Relaxed structures: Fm-3m BaS(100) on I4/mmm Rb2CaH4(001)

1 cell of BaS(100) on 1 of Rb2CaH4(001), with [01-1] along [010]; the film is strained by −1.3% and −1.3% in the plane and +0.7% along its normal. The learned potential PET-MAD placed the film on the substrate, for up to three pairs of terminations. DFT then relaxed up to 6 Å on each side of the interface, with the rest of the substrate held and the rest of the film rigid, and the same atoms of each slab alone.

The interface (6 Ba, 3 Ca, 12 H, 6 Rb and 6 S atoms), relaxed in r2SCAN+rVV10:
33
Lattice="4.459 0 0 0 4.459 0 0 0 51.84" pbc="T T F"
H 0 4.451 6.792
Rb 2.23 2.224 6.888
H 2.227 0.002 9.101
Ca 4.458 0.001 9.084
H 0.004 2.231 9.104
Rb 2.229 2.229 11.258
H 0 0 11.381
H 2.229 2.229 14.134
Rb 0 0 14.257
H 2.229 0 16.436
H 0 2.229 16.436
Ca 2.229 2.229 16.436
Rb 0 0 18.614
H 2.229 2.229 18.738
H 0 0 21.49
Rb 2.229 2.229 21.614
H 2.225 0.001 23.758
Ca 4.455 0 23.788
H 4.454 2.23 23.759
Rb 2.217 2.231 25.863
H 4.453 4.456 26.106
Ba 4.448 4.454 29.034
S 2.219 2.224 29.078
S 4.446 4.45 32.226
Ba 2.216 2.219 32.252
S 2.216 2.221 35.455
Ba 4.446 4.451 35.455
Ba 2.216 2.221 38.672
S 4.446 4.451 38.672
S 2.219 2.228 41.901
Ba 4.45 4.455 41.892
S 4.449 4.453 45.04
Ba 2.22 2.222 45.054

The strained slab of Fm-3m BaS(100) alone (6 Ba and 6 S atoms), relaxed in r2SCAN+rVV10:
12
Lattice="4.459 0 0 0 4.459 0 0 0 30.24" pbc="T T F"
S 2.219 2.224 7.144
Ba 4.449 4.451 7.131
Ba 2.216 2.224 10.291
S 4.444 4.455 10.282
S 2.215 2.221 13.511
Ba 4.444 4.45 13.511
Ba 2.215 2.221 16.727
S 4.444 4.45 16.727
Ba 4.448 4.455 19.948
S 2.217 2.227 19.957
Ba 2.219 2.222 23.109
S 4.447 4.453 23.096
